Relaxed structures from a DFT study of Cu on Al's site at the 1/2⟨110⟩ edge dislocation in Al (Fm-3m)

They can include metastable forms and reference structures, such as a clean host or a free molecule. Learned potentials proposed many of the starting structures, and made any amorphous part.

The defect in the dipole's cell (Al743Cu), relaxed in PBEsol with the first 502 atoms held:
744
Lattice="44.2214 0 0 0.0733 27.8419 2.4589 0 0 9.8355" pbc="T T T"
Al 5.705 1.381 0.748
Al 17.616 1.38 0.744
Al 8.663 1.494 0.717
Al 11.652 1.538 0.703
Al 14.649 1.497 0.713
Al 26.454 0.918 0.82
Al 23.516 1.069 0.798
Al 2.763 1.239 0.775
Al 20.571 1.227 0.774
Al 23.913 7.932 0.781
Al 21.132 8.079 0.795
Al 18.395 8.247 0.841
Al 4.997 8.258 0.827
Al 7.69 8.405 0.917
Al 15.707 8.394 0.939
Al 10.361 8.413 1.019
Al 13.035 8.398 1.031
Al 7.086 3.719 1.524
Al 16.238 3.718 1.517
Al 10.112 3.793 1.476
Al 13.195 3.79 1.47
Al 25.085 3.265 1.61
Al 22.164 3.411 1.589
Al 4.118 3.578 1.564
Al 19.221 3.568 1.561
Al 25.406 10.202 1.598
Al 22.637 10.352 1.61
Al 3.505 10.539 1.625
Al 19.889 10.521 1.634
Al 28.343 17.11 1.567
Al 25.61 17.272 1.602
Al 22.864 17.443 1.628
Al 0.529 17.454 1.637
Al 3.306 17.599 1.646
Al 20.097 17.596 1.641
Al 6.101 17.719 1.649
Al 17.312 17.719 1.646
Al 8.904 17.8 1.65
Al 11.71 17.828 1.65
Al 14.514 17.8 1.649
Al 6.241 10.697 1.658
Al 17.155 10.689 1.668
Al 8.977 10.79 1.696
Al 11.7 10.8 1.716
Al 14.421 10.78 1.704
Al 11.655 6.036 2.095
Al 8.524 6.027 2.199
Al 14.783 6.018 2.173
Al 32.456 19.421 2.204
Al 35.13 19.397 2.23
Al 5.454 5.922 2.335
Al 17.883 5.912 2.322
Al 29.784 19.413 2.287
Al 37.802 19.424 2.337
Al 23.745 5.62 2.411
Al 20.845 5.761 2.386
Al 24.095 12.63 2.425
Al 21.346 12.799 2.448
Al 27.1 19.546 2.389
Al 40.5 19.578 2.42
Al 24.37 19.717 2.442
Al 1.468 26.739 2.443
Al 22.008 26.727 2.445
Al 4.394 26.88 2.424
Al 19.069 26.879 2.423
Al 7.321 27.003 2.404
Al 16.133 27.007 2.401
Al 4.802 12.976 2.467
Al 18.598 12.964 2.473
Al 7.563 13.094 2.491
Al 10.326 13.146 2.512
Al 13.083 13.143 2.515
Al 15.841 13.085 2.497
Al 43.249 19.729 2.456
Al 1.818 19.867 2.466
Al 21.592 19.866 2.459
Al 4.633 19.992 2.464
Al 18.784 19.995 2.46
Al 7.463 20.091 2.46
Al 10.297 20.148 2.455
Al 13.13 20.15 2.454
Al 15.961 20.096 2.456
Al 27.911 26.417 2.5
Al 24.955 26.569 2.469
Al 22.045 1.147 3.245
Al 4.233 1.311 3.221
Al 19.095 1.305 3.219
Al 7.181 1.444 3.191
Al 16.135 1.446 3.186
Al 10.153 1.526 3.166
Al 13.155 1.528 3.164
Al 22.517 8.003 3.244
Al 25.527 14.91 3.235
Al 24.986 0.992 3.268
Al 19.757 8.16 3.271
Al 6.349 8.34 3.325
Al 17.047 8.333 3.343
Al 22.78 15.08 3.26
Al 20.027 15.244 3.281
Al 3.373 15.255 3.282
Al 6.145 15.385 3.292
Al 17.263 15.379 3.293
Al 8.927 15.467 3.3
Al 11.709 15.494 3.305
Al 14.488 15.464 3.302
Al 26.151 21.96 3.344
Al 41.551 21.98 3.324
Al 0.233 22.114 3.297
Al 23.22 22.108 3.301
Al 3.112 22.243 3.283
Al 20.329 22.245 3.282
Al 5.983 22.359 3.272
Al 8.851 22.444 3.263
Al 14.583 22.448 3.261
Al 17.453 22.364 3.269
Al 11.717 22.477 3.258
Al 9.027 8.428 3.433
Al 38.572 21.845 3.403
Al 11.697 8.394 3.499
Al 14.37 8.41 3.452
Al 29.195 21.825 3.464
Al 32.335 21.783 3.596
Al 35.453 21.777 3.557
Al 11.652 3.796 3.923
Al 20.697 3.488 4.035
Al 17.735 3.647 4
Al 5.596 3.651 4.005
Al 8.59 3.769 3.958
Al 14.726 3.768 3.95
Al 29.711 17.058 4.007
Al 26.977 17.185 4.044
Al 23.627 3.337 4.059
Al 24.019 10.274 4.062
Al 21.261 10.434 4.079
Al 4.874 10.62 4.099
Al 18.521 10.609 4.109
Al 15.787 10.747 4.146
Al 7.609 10.757 4.136
Al 24.239 17.359 4.075
Al 43.371 17.377 4.088
Al 1.915 17.529 4.102
Al 21.483 17.522 4.095
Al 4.702 17.663 4.107
Al 18.706 17.662 4.103
Al 7.502 17.765 4.108
Al 10.307 17.821 4.109
Al 13.113 17.821 4.108
Al 15.914 17.766 4.107
Al 39.931 24.183 4.148
Al 24.828 24.307 4.126
Al 42.873 24.327 4.119
Al 1.567 24.467 4.101
Al 21.895 24.46 4.102
Al 4.472 24.598 4.084
Al 18.979 24.6 4.082
Al 7.372 24.71 4.068
Al 16.072 24.715 4.065
Al 10.271 24.779 4.057
Al 13.17 24.782 4.056
Al 10.341 10.801 4.169
Al 13.059 10.794 4.173
Al 30.812 24.04 4.214
Al 33.891 24.019 4.233
Al 27.795 24.149 4.164
Al 36.945 24.056 4.194
Al 10.096 6.039 4.586
Al 13.213 6.032 4.57
Al 6.968 5.985 4.738
Al 16.353 5.978 4.715
Al 31.12 19.407 4.694
Al 33.794 19.418 4.661
Al 36.464 19.389 4.739
Al 19.376 5.836 4.822
Al 3.973 5.853 4.828
Al 28.445 19.463 4.802
Al 39.144 19.496 4.844
Al 11.724 27.094 4.846
Al 25.187 5.554 4.878
Al 22.299 5.689 4.859
Al 25.473 12.552 4.875
Al 22.72 12.714 4.894
Al 3.424 12.899 4.914
Al 19.973 12.884 4.919
Al 6.181 13.042 4.938
Al 17.221 13.032 4.944
Al 25.742 19.634 4.881
Al 41.868 19.656 4.902
Al 0.419 19.799 4.922
Al 22.986 19.793 4.912
Al 3.223 19.931 4.925
Al 20.191 19.933 4.919
Al 6.047 20.046 4.921
Al 17.374 20.05 4.917
Al 8.88 20.126 4.916
Al 14.546 20.129 4.914
Al 11.713 20.156 4.913
Al 26.432 26.49 4.943
Al 23.481 26.648 4.915
Al 44.226 26.667 4.911
Al 2.931 26.811 4.892
Al 20.538 26.804 4.893
Al 5.857 26.946 4.872
Al 17.601 26.947 4.871
Al 8.787 27.05 4.854
Al 14.664 27.054 4.852
Al 8.945 13.128 4.961
Al 14.462 13.121 4.967
Al 11.705 13.151 4.976
Al 29.393 26.355 4.975
Al 8.663 1.494 5.635
Al 11.652 1.538 5.621
Al 14.649 1.497 5.631
Al 26.454 0.919 5.738
Al 23.516 1.069 5.716
Al 2.763 1.239 5.692
Al 20.571 1.227 5.692
Al 5.705 1.381 5.666
Al 17.616 1.38 5.662
Al 23.913 7.932 5.698
Al 21.132 8.079 5.712
Al 4.997 8.258 5.745
Al 26.903 14.833 5.681
Al 24.154 14.994 5.707
Al 1.99 15.178 5.734
Al 21.405 15.164 5.73
Al 4.758 15.325 5.746
Al 18.647 15.317 5.747
Al 1.674 22.179 5.749
Al 21.772 22.178 5.749
Al 4.548 22.304 5.736
Al 18.89 22.308 5.734
Al 7.418 22.407 5.726
Al 16.018 22.412 5.723
Al 10.284 22.468 5.719
Al 13.15 22.47 5.718
Al 18.395 8.247 5.759
Al 7.69 8.405 5.835
Al 7.536 15.433 5.756
Al 15.876 15.428 5.757
Al 10.318 15.488 5.762
Al 13.099 15.486 5.763
Al 27.652 21.885 5.85
Al 40.076 21.911 5.812
Al 24.678 22.036 5.776
Al 43.008 22.048 5.767
Al 10.361 8.413 5.937
Al 13.035 8.397 5.948
Al 15.707 8.394 5.856
Al 37.025 21.797 5.938
Al 30.769 21.792 6.005
Al 33.892 21.778 6.059
Al 7.086 3.719 6.442
Al 16.238 3.718 6.435
Al 10.112 3.792 6.393
Al 13.195 3.789 6.388
Al 25.085 3.265 6.528
Al 22.164 3.411 6.507
Al 4.118 3.578 6.481
Al 19.221 3.568 6.479
Al 25.406 10.202 6.516
Al 22.637 10.352 6.528
Al 3.505 10.539 6.543
Al 28.343 17.11 6.485
Al 25.61 17.272 6.52
Al 22.864 17.443 6.545
Al 20.435 24.532 6.55
Al 5.922 24.658 6.534
Al 17.525 24.662 6.532
Al 8.822 24.752 6.52
Al 11.72 24.79 6.514
Al 14.621 24.756 6.518
Al 19.889 10.521 6.552
Al 6.241 10.697 6.576
Al 17.155 10.689 6.586
Al 8.977 10.79 6.614
Al 11.7 10.8 6.634
Al 14.421 10.78 6.622
Al 0.529 17.454 6.555
Al 3.306 17.599 6.564
Al 20.097 17.596 6.559
Al 6.101 17.719 6.567
Al 17.312 17.719 6.564
Al 8.904 17.8 6.567
Al 11.71 17.828 6.567
Al 14.514 17.8 6.566
Al 29.296 24.082 6.648
Al 38.444 24.113 6.628
Al 26.307 24.227 6.601
Al 41.407 24.255 6.591
Al 0.112 24.398 6.568
Al 23.359 24.385 6.572
Al 3.02 24.534 6.551
Al 32.348 24.023 6.691
Al 35.428 24.026 6.677
Al 11.655 6.036 7.013
Al 8.525 6.027 7.116
Al 14.782 6.018 7.09
Al 32.456 19.421 7.122
Al 35.13 19.397 7.148
Al 17.883 5.912 7.24
Al 29.784 19.413 7.205
Al 23.745 5.62 7.328
Al 20.845 5.761 7.304
Al 5.454 5.922 7.253
Al 24.095 12.63 7.343
Al 37.801 19.424 7.254
Al 27.1 19.546 7.307
Al 40.499 19.578 7.338
Al 4.394 26.88 7.342
Al 19.069 26.879 7.341
Al 7.321 27.003 7.321
Al 16.133 27.007 7.319
Al 10.255 27.081 7.307
Al 13.195 27.084 7.307
Al 21.346 12.799 7.365
Al 4.802 12.976 7.385
Al 18.598 12.964 7.391
Al 7.563 13.094 7.408
Al 10.326 13.146 7.43
Al 13.083 13.143 7.433
Al 15.841 13.085 7.415
Al 24.37 19.717 7.36
Al 43.249 19.729 7.374
Al 1.818 19.867 7.383
Al 21.592 19.866 7.376
Al 4.633 19.992 7.382
Al 18.784 19.995 7.377
Al 7.463 20.091 7.377
Al 10.297 20.148 7.373
Al 13.13 20.15 7.372
Al 15.961 20.096 7.374
Al 27.911 26.417 7.418
Al 24.955 26.569 7.387
Al 1.468 26.739 7.361
Al 22.008 26.727 7.363
Al 4.233 1.311 8.139
Al 19.095 1.305 8.136
Al 7.181 1.444 8.108
Al 16.135 1.446 8.104
Al 10.153 1.526 8.083
Al 13.154 1.528 8.081
Al 24.986 0.992 8.185
Al 22.045 1.147 8.163
Al 22.518 8.003 8.161
Al 19.757 8.159 8.188
Al 6.349 8.34 8.242
Al 25.527 14.91 8.153
Al 22.78 15.08 8.178
Al 20.027 15.244 8.198
Al 3.373 15.255 8.199
Al 6.145 15.385 8.21
Al 17.263 15.379 8.211
Al 8.927 15.467 8.218
Al 11.709 15.494 8.223
Al 14.488 15.464 8.22
Al 41.551 21.98 8.242
Al 0.233 22.114 8.215
Al 23.22 22.108 8.219
Al 3.112 22.243 8.201
Al 20.329 22.245 8.2
Al 5.983 22.359 8.19
Al 8.851 22.444 8.18
Al 14.583 22.448 8.178
Al 17.453 22.364 8.187
Al 11.717 22.477 8.176
Al 17.047 8.334 8.26
Al 38.571 21.845 8.321
Al 26.151 21.96 8.262
Al 9.026 8.428 8.35
Al 11.697 8.394 8.416
Al 14.37 8.41 8.369
Al 29.195 21.825 8.382
Al 32.335 21.783 8.514
Al 35.454 21.777 8.475
Al 11.652 3.796 8.841
Al 17.735 3.647 8.917
Al 5.597 3.651 8.922
Al 8.59 3.769 8.875
Al 14.726 3.768 8.867
Al 29.711 17.058 8.924
Al 23.627 3.337 8.976
Al 20.697 3.488 8.953
Al 24.019 10.274 8.979
Al 21.261 10.434 8.996
Al 4.874 10.62 9.017
Al 18.522 10.609 9.026
Al 26.977 17.185 8.961
Al 24.239 17.359 8.993
Al 43.371 17.377 9.005
Al 1.915 17.529 9.019
Al 21.483 17.522 9.012
Al 4.702 17.663 9.024
Al 18.706 17.662 9.021
Al 7.502 17.765 9.025
Al 10.307 17.821 9.026
Al 13.113 17.821 9.025
Al 15.914 17.766 9.024
Al 24.828 24.307 9.044
Al 42.874 24.327 9.037
Al 1.567 24.467 9.018
Al 21.895 24.46 9.019
Al 4.472 24.598 9.001
Al 18.979 24.6 8.999
Al 7.372 24.71 8.985
Al 16.072 24.715 8.983
Al 10.271 24.779 8.975
Al 13.17 24.782 8.974
Al 15.787 10.747 9.063
Al 7.609 10.757 9.053
Al 10.341 10.801 9.086
Al 13.059 10.794 9.09
Al 30.812 24.04 9.132
Al 27.795 24.149 9.081
Al 36.945 24.057 9.111
Al 39.931 24.182 9.066
Al 33.891 24.019 9.151
Al 10.095 6.039 9.503
Al 13.213 6.032 9.488
Al 16.352 5.978 9.631
Al 31.12 19.407 9.612
Al 33.794 19.418 9.578
Al 19.376 5.836 9.739
Al 3.973 5.853 9.745
Al 6.968 5.985 9.654
Al 36.464 19.389 9.656
Al 28.445 19.463 9.719
Al 25.187 5.554 9.795
Al 22.299 5.689 9.777
Al 25.473 12.552 9.792
Al 22.72 12.714 9.812
Al 3.424 12.899 9.832
Al 19.973 12.884 9.837
Al 39.145 19.496 9.761
Al 25.742 19.634 9.798
Al 41.868 19.656 9.819
Al 0.419 19.799 9.839
Al 22.986 19.793 9.829
Al 3.223 19.932 9.842
Al 20.191 19.933 9.836
Al 6.047 20.046 9.838
Al 17.374 20.05 9.834
Al 8.88 20.126 9.833
Al 14.546 20.129 9.831
Al 11.713 20.156 9.83
Al 23.481 26.648 9.833
Al 44.226 26.667 9.828
Al 2.931 26.811 9.81
Al 20.538 26.804 9.81
Al 5.857 26.946 9.79
Al 17.601 26.948 9.788
Al 8.787 27.05 9.771
Al 11.724 27.094 9.764
Al 14.664 27.054 9.77
Al 6.181 13.042 9.855
Al 17.221 13.032 9.861
Al 8.945 13.128 9.878
Al 14.462 13.122 9.884
Al 11.705 13.151 9.893
Al 29.393 26.355 9.893
Al 26.432 26.49 9.86
Al 26.903 14.833 10.599
Al 24.154 14.994 10.624
Al 21.405 15.164 10.648
Al 7.418 22.407 10.643
Al 16.018 22.412 10.64
Al 10.284 22.468 10.636
Al 13.15 22.47 10.635
Al 1.99 15.178 10.651
Al 4.758 15.325 10.664
Al 18.647 15.317 10.664
Al 7.536 15.433 10.673
Al 15.876 15.428 10.674
Al 10.318 15.488 10.68
Al 13.099 15.486 10.681
Al 40.076 21.911 10.729
Al 24.677 22.036 10.693
Al 43.008 22.048 10.684
Al 1.674 22.179 10.666
Al 21.772 22.178 10.667
Al 4.548 22.304 10.654
Al 18.89 22.308 10.651
Al 27.652 21.885 10.767
Al 30.769 21.792 10.922
Al 37.025 21.797 10.855
Al 33.892 21.778 10.976
Al 17.525 24.662 11.449
Al 8.822 24.751 11.437
Al 11.72 24.79 11.431
Al 14.621 24.756 11.435
Al 38.444 24.113 11.545
Al 26.307 24.227 11.519
Al 41.407 24.255 11.508
Al 0.112 24.398 11.485
Al 23.359 24.385 11.489
Al 3.02 24.534 11.468
Al 20.435 24.532 11.468
Al 5.922 24.658 11.452
Al 32.348 24.023 11.608
Al 35.428 24.026 11.594
Al 29.296 24.082 11.565
Al 10.255 27.081 12.225
Al 13.195 27.084 12.224
Al 29.393 0.797 0.84
Al 38.198 0.831 0.835
Al 41.123 0.959 0.815
Al 44.051 1.096 0.795
Al 29.556 7.709 0.784
Al 32.398 7.663 0.79
Al 35.241 7.671 0.826
Al 38.024 7.733 0.816
Al 26.727 7.805 0.782
Al 40.86 7.838 0.778
Al 43.683 7.964 0.774
Al 2.251 8.104 0.787
Al 32.333 0.733 0.853
Al 35.271 0.746 0.85
Al 31.077 17.029 1.533
Al 33.796 17.012 1.527
Al 33.805 3.038 1.645
Al 27.997 3.139 1.628
Al 30.902 3.055 1.64
Al 36.696 3.09 1.64
Al 39.587 3.185 1.624
Al 42.494 3.302 1.604
Al 1.185 3.436 1.588
Al 30.997 10.005 1.593
Al 33.794 9.989 1.589
Al 36.604 9.983 1.618
Al 28.196 10.081 1.595
Al 39.408 10.111 1.591
Al 42.194 10.231 1.596
Al 0.749 10.379 1.606
Al 36.522 17.03 1.55
Al 39.257 17.134 1.588
Al 41.995 17.296 1.618
Al 32.379 5.349 2.441
Al 29.503 5.394 2.435
Al 26.628 5.493 2.426
Al 38.067 5.463 2.446
Al 40.951 5.534 2.421
Al 43.836 5.653 2.406
Al 2.51 5.785 2.388
Al 32.408 12.323 2.397
Al 35.19 12.316 2.4
Al 29.629 12.374 2.402
Al 37.966 12.379 2.407
Al 26.856 12.481 2.41
Al 40.742 12.504 2.416
Al 43.509 12.655 2.428
Al 2.046 12.818 2.445
Al 35.254 5.391 2.451
Al 30.882 26.311 2.529
Al 33.88 26.281 2.536
Al 36.865 26.335 2.519
Al 39.819 26.454 2.488
Al 42.758 26.597 2.462
Al 1.296 1.167 3.244
Al 30.98 7.679 3.245
Al 33.847 7.66 3.245
Cu 36.631 7.693 3.246
Al 28.142 7.752 3.241
Al 39.413 7.781 3.236
Al 25.319 7.866 3.239
Al 42.27 7.899 3.233
Al 0.858 8.033 3.238
Al 31.041 14.685 3.19
Al 33.799 14.659 3.184
Al 36.557 14.689 3.201
Al 28.281 14.767 3.211
Al 39.319 14.784 3.224
Al 42.077 14.934 3.247
Al 33.803 0.728 3.311
Al 30.86 0.753 3.306
Al 36.736 0.783 3.301
Al 27.923 0.852 3.29
Al 39.66 0.891 3.282
Al 42.589 1.024 3.262
Al 3.63 8.178 3.261
Al 0.611 15.098 3.267
Al 2.648 3.506 4.036
Al 32.409 9.983 4.049
Al 35.225 9.956 4.037
Al 37.986 10.024 4.039
Al 32.439 17.016 3.985
Al 35.157 17.014 3.994
Al 37.889 17.07 4.028
Al 32.352 3.033 4.1
Al 29.45 3.091 4.093
Al 35.251 3.058 4.097
Al 38.142 3.135 4.085
Al 26.542 3.2 4.078
Al 41.044 3.235 4.069
Al 43.949 3.368 4.054
Al 29.598 10.038 4.053
Al 26.801 10.137 4.054
Al 40.791 10.16 4.051
Al 43.583 10.303 4.059
Al 2.128 10.457 4.072
Al 40.624 17.213 4.064
Al 33.794 5.339 4.9
Al 28.065 5.44 4.89
Al 30.937 5.363 4.897
Al 36.662 5.42 4.868
Al 39.536 5.469 4.886
Al 42.398 5.591 4.872
Al 1.061 5.719 4.857
Al 31.019 12.34 4.857
Al 33.801 12.31 4.853
Al 36.578 12.34 4.855
Al 28.241 12.422 4.864
Al 39.354 12.435 4.867
Al 42.127 12.576 4.879
Al 0.668 12.737 4.894
Al 41.29 26.524 4.933
Al 32.378 26.285 4.994
Al 35.379 26.296 4.989
Al 38.344 26.387 4.962
Al 32.421 14.663 5.642
Al 35.177 14.666 5.648
Al 38.199 0.83 5.749
Al 41.125 0.955 5.73
Al 44.052 1.095 5.712
Al 29.556 7.71 5.703
Al 32.397 7.662 5.702
Al 35.238 7.674 5.667
Al 38.022 7.736 5.657
Al 26.727 7.805 5.698
Al 40.86 7.837 5.69
Al 43.682 7.966 5.693
Al 2.251 8.104 5.704
Al 29.662 14.717 5.658
Al 37.938 14.728 5.67
Al 40.698 14.853 5.694
Al 43.453 15.015 5.716
Al 32.331 0.73 5.768
Al 35.27 0.745 5.765
Al 29.392 0.796 5.758
Al 33.796 17.012 6.444
Al 27.997 3.14 6.545
Al 36.696 3.085 6.547
Al 39.593 3.176 6.539
Al 42.494 3.3 6.522
Al 1.185 3.437 6.505
Al 30.998 10.006 6.509
Al 33.808 9.981 6.503
Al 36.603 10.025 6.517
Al 28.196 10.082 6.512
Al 39.397 10.103 6.504
Al 42.194 10.231 6.512
Al 0.75 10.38 6.523
Al 31.077 17.028 6.451
Al 36.522 17.028 6.468
Al 39.257 17.134 6.505
Al 41.995 17.295 6.536
Al 33.802 3.031 6.561
Al 30.903 3.054 6.557
Al 35.233 5.362 7.346
Al 38.094 5.43 7.337
Al 26.627 5.493 7.343
Al 40.963 5.53 7.34
Al 43.839 5.653 7.324
Al 2.51 5.785 7.305
Al 32.408 12.321 7.314
Al 35.187 12.327 7.315
Al 29.629 12.374 7.319
Al 37.968 12.389 7.322
Al 26.857 12.481 7.328
Al 40.743 12.503 7.332
Al 43.51 12.655 7.345
Al 32.369 5.345 7.36
Al 29.501 5.394 7.353
Al 2.046 12.818 7.362
Al 30.881 26.31 7.447
Al 36.865 26.334 7.436
Al 39.82 26.452 7.405
Al 42.759 26.595 7.38
Al 33.88 26.28 7.453
Al 31.042 14.684 8.108
Al 33.797 14.662 8.101
Al 36.557 14.689 8.119
Al 28.281 14.767 8.129
Al 39.32 14.787 8.141
Al 33.8 0.726 8.229
Al 30.862 0.755 8.224
Al 36.736 0.782 8.218
Al 27.924 0.853 8.208
Al 39.663 0.888 8.201
Al 42.587 1.025 8.181
Al 1.295 1.167 8.162
Al 30.97 7.679 8.163
Al 33.809 7.66 8.164
Al 36.631 7.697 8.159
Al 28.139 7.752 8.159
Al 39.452 7.783 8.153
Al 25.318 7.866 8.156
Al 42.28 7.9 8.151
Al 0.862 8.033 8.155
Al 3.63 8.178 8.178
Al 42.076 14.933 8.165
Al 0.61 15.097 8.185
Al 32.438 17.018 8.902
Al 35.157 17.013 8.912
Al 37.889 17.07 8.946
Al 32.352 3.036 9.02
Al 35.248 3.047 9.018
Al 29.449 3.091 9.011
Al 38.145 3.123 9.006
Al 26.543 3.199 8.996
Al 41.043 3.238 8.99
Al 43.95 3.368 8.972
Al 2.648 3.506 8.953
Al 29.595 10.038 8.97
Al 32.398 9.988 8.966
Al 35.203 9.99 8.978
Al 26.8 10.137 8.972
Al 38.003 10.052 8.978
Al 40.8 10.165 8.968
Al 43.586 10.303 8.976
Al 2.129 10.458 8.99
Al 40.625 17.214 8.981
Al 33.809 5.347 9.823
Al 28.064 5.438 9.808
Al 30.937 5.363 9.817
Al 36.663 5.379 9.803
Al 39.519 5.477 9.809
Al 42.398 5.59 9.791
Al 1.061 5.718 9.775
Al 31.018 12.341 9.775
Al 33.798 12.318 9.772
Al 36.578 12.345 9.783
Al 28.242 12.421 9.782
Al 39.356 12.44 9.785
Al 42.127 12.576 9.797
Al 0.667 12.736 9.812
Al 32.377 26.284 9.912
Al 35.378 26.297 9.907
Al 38.344 26.388 9.88
Al 41.291 26.523 9.85
Al 29.661 14.718 10.576
Al 32.42 14.666 10.561
Al 35.177 14.668 10.568
Al 37.939 14.729 10.59
Al 40.699 14.855 10.613
Al 43.453 15.015 10.634
